Relaxed structures from a DFT study of the reaction Al(CH3)3(g) + NH2* → NH(Al(CH3)2)* + CH4(g) (exchange with a surface group; the two bonds swap partners) at a surface Al atom on otherwise H-covered AlN(0001)

They can include metastable forms and reference structures, such as a clean host or a free molecule. Learned potentials proposed many of the starting structures, and made any amorphous part.

A slab (Al48B3F9H19N49), relaxed in r2SCAN+rVV10 with the first 45 atoms held:
128
Lattice="10.7519 0 0 -5.3759 9.3114 0 0 0 27.5" pbc="T T F"
F 3.006 1.156 6
F 8.248 2.026 6
F -0.502 3.026 6
F -2.37 4.259 6
F 2.872 5.129 6
F 4.874 6.13 6
F 3.006 7.363 6
F -2.504 8.233 6
F -0.502 9.234 6
B 3.584 0 6.457
B -1.792 3.104 6.457
B 3.584 6.208 6.457
H 8.96 0 6.987
H 0.896 1.552 6.987
H 6.272 1.552 6.987
H 3.584 3.104 6.987
H 0.896 4.656 6.987
H 6.272 4.656 6.987
H -1.792 6.208 6.987
H -4.48 7.76 6.987
H 0.896 7.76 6.987
N 3.584 0 7.997
N 8.96 0 7.997
N 0.896 1.552 7.997
N 6.272 1.552 7.997
N -1.792 3.104 7.997
N 3.584 3.104 7.997
N 0.896 4.656 7.997
N 6.272 4.656 7.997
N -1.792 6.208 7.997
N 3.584 6.208 7.997
N -4.48 7.76 7.997
N 0.896 7.76 7.997
Al 1.792 0 8.585
Al 7.168 0 8.585
Al -0.896 1.552 8.585
Al 4.48 1.552 8.585
Al 1.792 3.104 8.585
Al 7.168 3.104 8.585
Al -0.896 4.656 8.585
Al 4.48 4.656 8.585
Al -3.584 6.208 8.585
Al 1.792 6.208 8.585
Al -0.896 7.76 8.585
Al 4.48 7.76 8.585
N 7.17 0 10.469
N 9.858 1.54 10.478
N 4.482 1.553 10.473
N 1.788 3.104 10.458
N 7.166 3.094 10.47
N -0.897 4.659 10.475
N 4.485 4.65 10.468
N -3.582 6.217 10.455
N 1.78 6.21 10.464
N -0.891 7.763 10.478
N 4.482 7.769 10.464
N -3.586 9.309 10.483
Al 3.585 0.004 11.102
Al 6.267 1.547 11.098
Al 0.896 1.551 11.091
Al 3.581 3.1 11.078
Al 8.963 3.096 11.085
Al 0.898 4.66 11.087
Al 6.285 4.657 11.064
Al -1.791 6.215 11.083
Al 3.579 6.217 11.066
Al 0.899 7.759 11.101
Al 6.26 7.76 11.1
Al 3.585 9.302 11.112
N 3.575 3.107 12.946
N 6.307 4.661 12.919
N 3.574 6.214 12.942
N 3.585 0.014 13.029
N 6.258 1.548 12.982
N 0.898 1.554 12.967
N 8.967 3.089 12.997
N 0.898 4.659 12.958
N -1.79 6.223 12.953
N 0.903 7.761 12.978
N 6.248 7.754 12.979
N 3.583 9.292 12.998
Al -0.887 4.683 13.549
Al 4.507 4.667 13.485
Al 9.875 1.512 13.588
Al 4.479 1.604 13.611
Al 1.788 3.112 13.595
Al 7.146 3.103 13.558
Al -3.579 6.214 13.591
Al 1.796 6.205 13.603
Al -0.875 7.744 13.589
Al -3.622 9.303 13.582
Al 1.789 9.31 13.634
Al 4.461 7.728 13.655
N 4.576 4.651 15.298
N -0.919 4.671 15.429
N -3.567 6.219 15.444
N 7.153 0.013 15.495
N -0.872 1.528 15.493
N 1.786 3.124 15.462
N 7.175 3.087 15.452
N 1.777 6.187 15.48
N -0.89 7.773 15.486
N -3.613 9.3 15.47
N 4.432 1.63 15.562
N 4.434 7.68 15.563
Al -1.78 3.094 15.723
Al 3.564 0.016 15.759
Al 3.551 3.295 16.075
Al 0.85 4.652 16.136
Al 6.303 4.672 16.057
Al 3.56 6.037 16.073
Al 0.929 1.568 16.167
Al 6.276 1.554 16.191
Al -1.814 6.215 16.159
Al 6.259 7.72 16.178
Al 0.918 7.759 16.171
Al 3.561 9.279 16.199
N 3.398 4.656 17.535
H 6.192 4.64 17.649
H 1.089 1.582 17.749
H 0.668 4.568 17.711
H -1.799 6.176 17.739
H 8.953 0.059 17.78
H 6.23 1.628 17.775
H -4.422 7.739 17.761
H 0.935 7.731 17.757
H 4.267 4.659 18.075
H 2.626 4.657 18.199

A slab (Al49B3C3F9H28N49), relaxed in r2SCAN+rVV10 with the first 45 atoms held:
141
Lattice="10.7519 0 0 -5.3759 9.3114 0 0 0 27.5" pbc="T T F"
F 3.006 1.156 6
F 8.248 2.026 6
F -0.502 3.026 6
F -2.37 4.259 6
F 2.872 5.129 6
F 4.874 6.13 6
F 3.006 7.363 6
F -2.504 8.233 6
F -0.502 9.234 6
B 3.584 0 6.457
B -1.792 3.104 6.457
B 3.584 6.208 6.457
H 8.96 0 6.987
H 0.896 1.552 6.987
H 6.272 1.552 6.987
H 3.584 3.104 6.987
H 0.896 4.656 6.987
H 6.272 4.656 6.987
H -1.792 6.208 6.987
H -4.48 7.76 6.987
H 0.896 7.76 6.987
N 3.584 0 7.997
N 8.96 0 7.997
N 0.896 1.552 7.997
N 6.272 1.552 7.997
N -1.792 3.104 7.997
N 3.584 3.104 7.997
N 0.896 4.656 7.997
N 6.272 4.656 7.997
N -1.792 6.208 7.997
N 3.584 6.208 7.997
N -4.48 7.76 7.997
N 0.896 7.76 7.997
Al 1.792 0 8.585
Al 7.168 0 8.585
Al -0.896 1.552 8.585
Al 4.48 1.552 8.585
Al 1.792 3.104 8.585
Al 7.168 3.104 8.585
Al -0.896 4.656 8.585
Al 4.48 4.656 8.585
Al -3.584 6.208 8.585
Al 1.792 6.208 8.585
Al -0.896 7.76 8.585
Al 4.48 7.76 8.585
N 1.786 0 10.466
N 7.165 0.001 10.46
N -0.892 1.549 10.474
N 4.483 1.557 10.467
N 1.794 3.102 10.461
N 7.162 3.103 10.475
N -0.894 4.661 10.474
N 4.481 4.651 10.476
N -3.583 6.208 10.46
N 1.788 6.208 10.476
N -0.894 7.754 10.466
N 4.483 7.762 10.475
Al 3.585 0 11.082
Al 8.957 0 11.083
Al 0.901 1.547 11.093
Al 6.265 1.55 11.094
Al -1.792 3.105 11.084
Al 3.586 3.097 11.093
Al 0.897 4.653 11.086
Al 6.273 4.659 11.086
Al -1.79 6.214 11.094
Al 3.584 6.208 11.089
Al -4.475 7.763 11.092
Al 0.889 7.762 11.092
N 3.586 0 12.966
N 8.953 0 12.954
N 0.904 1.55 12.967
N 6.264 1.547 12.969
N -1.792 3.105 12.996
N 3.584 3.093 12.969
N 0.899 4.649 12.96
N 6.273 4.662 12.961
N -1.793 6.215 12.968
N 3.585 6.207 13.007
N -4.47 7.762 12.963
N 0.887 7.766 12.964
Al -0.88 1.525 13.561
Al 4.474 1.54 13.614
Al 1.795 3.099 13.605
Al 7.138 3.103 13.563
Al 4.494 4.624 13.565
Al -0.882 4.685 13.566
Al -3.581 6.213 13.61
Al 1.755 6.213 13.562
Al -0.902 7.767 13.616
Al 4.503 7.792 13.564
Al -3.573 9.309 13.61
Al 1.788 9.31 13.606
N 7.166 0.001 15.463
N 9.853 1.54 15.451
N 4.477 1.558 15.493
N 1.803 3.103 15.473
N 7.161 3.117 15.456
N 4.479 4.642 15.471
N -0.878 4.658 15.462
N 1.778 6.206 15.453
N 7.166 6.206 15.469
N -0.898 7.753 15.484
N 4.482 7.775 15.454
N -3.588 9.309 15.475
Al -1.789 3.103 15.721
Al 3.58 6.217 15.691
Al 0.897 1.548 16.125
Al 6.279 1.542 16.131
Al 3.574 3.084 16.116
Al 0.908 4.645 16.139
Al 6.286 4.678 16.145
Al -1.797 9.295 16.138
Al 8.936 0 16.162
Al -1.801 6.212 16.158
Al -4.47 7.758 16.155
Al 0.89 7.775 16.157
H 8.973 0.017 17.743
H 0.856 1.629 17.709
H 6.314 1.627 17.714
H 6.183 4.614 17.735
H 0.983 4.656 17.732
H -1.804 6.093 17.74
H 0.948 7.74 17.741
H 6.228 7.73 17.74
N 3.561 3.264 18.036
C 3.565 0.108 18.127
H 2.75 3.867 18.226
H 2.616 0.637 18.314
H 4.392 3.829 18.25
H 4.509 0.619 18.368
H -1.844 8.484 18.684
Al 3.499 1.999 19.548
H 6.06 2.166 19.937
H 1.048 2.71 19.953
C 1.768 2.049 20.442
H 1.294 1.065 20.496
C 5.165 2.038 20.549
H 5.299 1.117 21.125
H 5.144 2.856 21.277
H 1.891 2.399 21.471

A slab (Al49B3C2F9H24N49), relaxed in r2SCAN+rVV10 with the first 45 atoms held:
136
Lattice="10.7519 0 0 -5.3759 9.3114 0 0 0 27.5" pbc="T T F"
F 3.006 1.156 6
F 8.248 2.026 6
F -0.502 3.026 6
F -2.37 4.259 6
F 2.872 5.129 6
F 4.874 6.13 6
F 3.006 7.363 6
F -2.504 8.233 6
F -0.502 9.234 6
B 3.584 0 6.457
B -1.792 3.104 6.457
B 3.584 6.208 6.457
H 8.96 0 6.987
H 0.896 1.552 6.987
H 6.272 1.552 6.987
H 3.584 3.104 6.987
H 0.896 4.656 6.987
H 6.272 4.656 6.987
H -1.792 6.208 6.987
H -4.48 7.76 6.987
H 0.896 7.76 6.987
N 3.584 0 7.997
N 8.96 0 7.997
N 0.896 1.552 7.997
N 6.272 1.552 7.997
N -1.792 3.104 7.997
N 3.584 3.104 7.997
N 0.896 4.656 7.997
N 6.272 4.656 7.997
N -1.792 6.208 7.997
N 3.584 6.208 7.997
N -4.48 7.76 7.997
N 0.896 7.76 7.997
Al 1.792 0 8.585
Al 7.168 0 8.585
Al -0.896 1.552 8.585
Al 4.48 1.552 8.585
Al 1.792 3.104 8.585
Al 7.168 3.104 8.585
Al -0.896 4.656 8.585
Al 4.48 4.656 8.585
Al -3.584 6.208 8.585
Al 1.792 6.208 8.585
Al -0.896 7.76 8.585
Al 4.48 7.76 8.585
N 7.17 0 10.471
N 9.857 1.54 10.478
N 4.483 1.553 10.473
N 1.788 3.103 10.456
N 7.166 3.093 10.472
N -0.897 4.659 10.476
N 4.485 4.651 10.468
N -3.582 6.217 10.455
N 1.78 6.211 10.463
N -0.891 7.763 10.478
N 4.482 7.769 10.463
N -3.586 9.309 10.483
Al 3.587 0.005 11.103
Al 6.267 1.547 11.101
Al 0.895 1.551 11.09
Al 3.581 3.098 11.077
Al 8.963 3.096 11.086
Al 0.899 4.661 11.086
Al 6.285 4.656 11.063
Al -1.791 6.216 11.083
Al 3.578 6.218 11.065
Al 0.898 7.759 11.102
Al 6.259 7.76 11.101
Al 3.586 9.301 11.112
N 3.574 3.104 12.943
N 6.307 4.661 12.919
N 3.572 6.216 12.94
N 3.589 0.016 13.029
N 6.258 1.55 12.987
N 0.896 1.554 12.962
N 8.967 3.089 12.999
N 0.9 4.659 12.956
N -1.79 6.224 12.955
N 0.9 7.761 12.978
N 6.248 7.754 12.981
N 3.584 9.289 12.999
Al -0.883 4.683 13.549
Al 4.5 4.666 13.475
Al 9.875 1.509 13.588
Al 4.478 1.607 13.621
Al 1.787 3.111 13.594
Al 7.148 3.104 13.555
Al -3.578 6.216 13.586
Al 1.795 6.205 13.605
Al -0.877 7.746 13.594
Al -3.62 9.307 13.575
Al 1.79 9.308 13.632
Al 4.46 7.723 13.664
N 4.575 4.648 15.284
N -0.913 4.672 15.426
N -3.57 6.213 15.447
N 7.155 0.009 15.491
N -0.876 1.525 15.493
N 1.781 3.118 15.456
N 7.176 3.1 15.462
N 1.772 6.193 15.477
N -0.898 7.771 15.495
N -3.612 9.306 15.458
N 4.436 1.632 15.577
N 4.438 7.671 15.574
Al -1.771 3.097 15.725
Al 3.561 0.021 15.77
Al 6.284 4.675 15.992
Al 3.54 3.31 16.104
Al 0.865 4.65 16.144
Al 3.55 6.018 16.103
Al 6.284 1.548 16.187
Al 0.928 1.568 16.163
Al -1.811 6.206 16.161
Al 6.267 7.732 16.169
Al 0.917 7.758 16.171
Al 3.563 9.272 16.204
N 3.403 4.654 17.512
H 6.14 4.66 17.646
H 1.089 1.573 17.745
H 0.63 4.561 17.714
H -1.838 6.116 17.741
H -4.321 7.766 17.739
H 8.962 0.051 17.785
H 6.319 1.639 17.763
H 0.926 7.738 17.758
H 2.548 4.652 18.077
Al 4.775 4.69 18.862
H 4.542 7.27 19.185
H 4.499 2.144 19.343
C 4.871 6.409 19.772
C 4.9 3.019 19.86
H 5.925 2.768 20.144
H 5.878 6.64 20.128
H 4.225 6.359 20.657
H 4.333 3.131 20.791

A slab (Al49B3C3F9H28N49), relaxed in r2SCAN+rVV10 with the first 45 atoms held:
141
Lattice="10.7519 0 0 -5.3759 9.3114 0 0 0 27.5" pbc="T T F"
F 3.006 1.156 6
F 8.248 2.026 6
F -0.502 3.026 6
F -2.37 4.259 6
F 2.872 5.129 6
F 4.874 6.13 6
F 3.006 7.363 6
F -2.504 8.233 6
F -0.502 9.234 6
B 3.584 0 6.457
B -1.792 3.104 6.457
B 3.584 6.208 6.457
H 8.96 0 6.987
H 0.896 1.552 6.987
H 6.272 1.552 6.987
H 3.584 3.104 6.987
H 0.896 4.656 6.987
H 6.272 4.656 6.987
H -1.792 6.208 6.987
H -4.48 7.76 6.987
H 0.896 7.76 6.987
N 3.584 0 7.997
N 8.96 0 7.997
N 0.896 1.552 7.997
N 6.272 1.552 7.997
N -1.792 3.104 7.997
N 3.584 3.104 7.997
N 0.896 4.656 7.997
N 6.272 4.656 7.997
N -1.792 6.208 7.997
N 3.584 6.208 7.997
N -4.48 7.76 7.997
N 0.896 7.76 7.997
Al 1.792 0 8.585
Al 7.168 0 8.585
Al -0.896 1.552 8.585
Al 4.48 1.552 8.585
Al 1.792 3.104 8.585
Al 7.168 3.104 8.585
Al -0.896 4.656 8.585
Al 4.48 4.656 8.585
Al -3.584 6.208 8.585
Al 1.792 6.208 8.585
Al -0.896 7.76 8.585
Al 4.48 7.76 8.585
N 7.168 0 10.471
N 9.86 1.541 10.482
N 4.483 1.555 10.468
N 1.789 3.101 10.458
N 7.166 3.093 10.474
N 4.485 4.649 10.47
N -0.898 4.66 10.477
N -3.583 6.219 10.456
N 1.78 6.21 10.464
N -0.891 7.761 10.471
N 4.485 7.77 10.465
N -3.589 9.308 10.475
Al 3.583 0.003 11.094
Al 0.902 1.544 11.097
Al 6.261 1.546 11.101
Al -1.788 3.097 11.086
Al 3.582 3.096 11.082
Al 0.898 4.658 11.082
Al 6.286 4.659 11.062
Al -1.791 6.221 11.087
Al 3.58 6.218 11.062
Al 0.892 7.758 11.101
Al 6.264 7.766 11.108
Al 3.585 9.301 11.106
N 6.311 4.662 12.92
N 3.577 6.216 12.939
N 3.583 0.015 12.991
N 0.908 1.544 12.973
N 6.249 1.546 12.991
N -1.784 3.09 13.006
N 3.575 3.102 12.952
N 0.899 4.656 12.953
N -1.791 6.232 12.957
N 0.894 7.761 12.979
N 6.256 7.762 12.991
N 3.581 9.29 12.992
Al 7.142 3.103 13.543
Al -0.884 4.695 13.541
Al 4.508 4.665 13.476
Al -0.868 1.504 13.575
Al 4.451 1.573 13.632
Al 1.787 3.108 13.59
Al -3.577 6.219 13.594
Al 1.793 6.204 13.585
Al 4.467 7.731 13.648
Al -0.896 7.775 13.616
Al -3.584 9.303 13.629
Al 1.787 9.304 13.609
N 4.585 4.666 15.29
N -0.915 4.673 15.424
N 7.149 0.013 15.484
N -0.874 1.521 15.478
N 1.784 3.123 15.461
N 7.179 3.082 15.459
N -3.568 6.215 15.455
N 1.782 6.181 15.461
N -0.895 7.783 15.489
N -3.593 9.301 15.505
N 4.44 1.639 15.564
N 4.427 7.691 15.561
Al -1.766 3.093 15.686
Al 6.255 1.551 16.046
Al 3.556 3.3 16.04
Al 0.853 4.652 16.126
Al 6.302 4.675 16.052
Al 3.561 6.046 16.053
Al -1.802 6.229 16.143
Al 0.904 7.74 16.117
Al 3.563 0.008 16.153
Al 0.929 1.558 16.157
Al 6.261 7.733 16.172
Al 3.562 9.287 16.181
N 3.395 4.67 17.515
H 6.191 4.544 17.647
H 0.993 1.626 17.75
H 0.679 4.61 17.707
H -1.795 6.167 17.731
H 0.996 7.735 17.71
H 8.893 0.114 17.766
H 6.254 1.561 17.755
H 6.263 7.688 17.764
C 3.801 0.097 18.146
H 4.255 4.671 18.065
H 2.613 4.676 18.168
H -0.581 8.929 18.251
H 3.703 1.164 18.39
H -2.265 8.857 18.783
Al 5.569 1.167 19.31
H 1.991 8.678 19.647
H 3.845 3.076 19.774
H 5.509 3.648 19.928
C 4.847 2.795 20.104
C 1.291 9.216 20.284
H 0.664 8.475 20.789
H 7.239 0.428 21.055
H 4.793 2.652 21.188

A slab (Al49B3C3F9H28N49), relaxed in r2SCAN+rVV10 with the first 45 atoms held:
141
Lattice="10.7519 0 0 -5.3759 9.3114 0 0 0 27.5" pbc="T T F"
F 3.006 1.156 6
F 8.248 2.026 6
F -0.502 3.026 6
F -2.37 4.259 6
F 2.872 5.129 6
F 4.874 6.13 6
F 3.006 7.363 6
F -2.504 8.233 6
F -0.502 9.234 6
B 3.584 0 6.457
B -1.792 3.104 6.457
B 3.584 6.208 6.457
H 8.96 0 6.987
H 0.896 1.552 6.987
H 6.272 1.552 6.987
H 3.584 3.104 6.987
H 0.896 4.656 6.987
H 6.272 4.656 6.987
H -1.792 6.208 6.987
H -4.48 7.76 6.987
H 0.896 7.76 6.987
N 3.584 0 7.997
N 8.96 0 7.997
N 0.896 1.552 7.997
N 6.272 1.552 7.997
N -1.792 3.104 7.997
N 3.584 3.104 7.997
N 0.896 4.656 7.997
N 6.272 4.656 7.997
N -1.792 6.208 7.997
N 3.584 6.208 7.997
N -4.48 7.76 7.997
N 0.896 7.76 7.997
Al 1.792 0 8.585
Al 7.168 0 8.585
Al -0.896 1.552 8.585
Al 4.48 1.552 8.585
Al 1.792 3.104 8.585
Al 7.168 3.104 8.585
Al -0.896 4.656 8.585
Al 4.48 4.656 8.585
Al -3.584 6.208 8.585
Al 1.792 6.208 8.585
Al -0.896 7.76 8.585
Al 4.48 7.76 8.585
N 1.79 0 10.488
N 7.17 0.001 10.469
N 9.86 1.539 10.473
N 4.482 1.553 10.478
N 1.786 3.103 10.462
N 7.164 3.094 10.462
N 4.487 4.649 10.469
N -0.895 4.662 10.468
N -3.581 6.216 10.456
N 1.779 6.208 10.465
N -0.894 7.763 10.481
N 4.484 7.77 10.465
Al 3.586 0.004 11.106
Al 0.89 1.552 11.099
Al 6.272 1.553 11.1
Al 3.58 3.101 11.077
Al 8.961 3.098 11.074
Al 0.891 4.659 11.094
Al 6.29 4.653 11.068
Al -1.789 6.209 11.089
Al 3.58 6.216 11.059
Al 0.899 7.76 11.095
Al 6.263 7.758 11.099
Al 3.586 9.306 11.111
N 3.571 3.108 12.949
N 6.316 4.656 12.924
N 3.577 6.212 12.933
N 3.585 0.013 13.046
N 0.889 1.556 12.982
N 6.264 1.556 12.983
N 8.964 3.091 12.955
N 0.891 4.654 12.971
N -1.787 6.211 12.96
N 0.902 7.761 12.969
N 6.254 7.755 12.981
N 3.582 9.296 12.997
Al 4.516 4.667 13.474
Al 7.161 0.001 13.62
Al 9.841 1.546 13.603
Al 4.49 1.612 13.604
Al 1.787 3.113 13.591
Al 7.183 3.104 13.593
Al -0.909 4.648 13.587
Al -3.575 6.21 13.592
Al 1.796 6.206 13.584
Al -0.872 7.729 13.582
Al 4.463 7.73 13.635
Al -3.628 9.305 13.577
N 4.579 4.652 15.286
N -0.928 4.65 15.45
N 1.766 0 15.494
N 7.145 0.009 15.482
N 9.858 1.527 15.484
N 1.784 3.113 15.485
N 7.187 3.087 15.467
N -3.565 6.226 15.452
N 1.789 6.194 15.459
N 4.444 7.67 15.542
N -0.884 7.767 15.48
N 4.433 1.634 15.557
Al 3.581 0.015 15.721
Al 0.881 1.565 16.046
Al 6.311 4.66 16.044
Al 8.953 3.097 16.117
Al 3.567 3.299 16.062
Al 0.843 4.678 16.091
Al 3.567 6.037 16.051
Al -1.801 6.202 16.15
Al 3.56 9.266 16.134
Al 6.284 1.566 16.175
Al 6.256 7.712 16.174
Al 0.922 7.758 16.16
N 3.416 4.659 17.525
H 6.177 4.669 17.642
H 0.756 4.653 17.676
H -1.791 6.207 17.738
H 0.946 7.717 17.749
H 3.572 9.282 17.721
H 0.907 1.594 17.753
H 6.217 1.589 17.768
H -4.447 7.802 17.763
C -1.567 2.95 18.123
H 4.294 4.671 18.051
H 9.147 1.852 18.214
H -0.614 3.508 18.165
H 2.652 4.672 18.196
H 8.46 3.417 18.785
Al 0.143 2.008 19.313
H 4.538 8.945 19.671
H 1.065 4.366 19.942
H 2.342 3.145 19.983
C 1.283 3.327 20.193
C 10.394 0.401 20.273
H -4.84 9.274 20.73
H 9.716 0.663 21.092
H 1.164 3.215 21.275
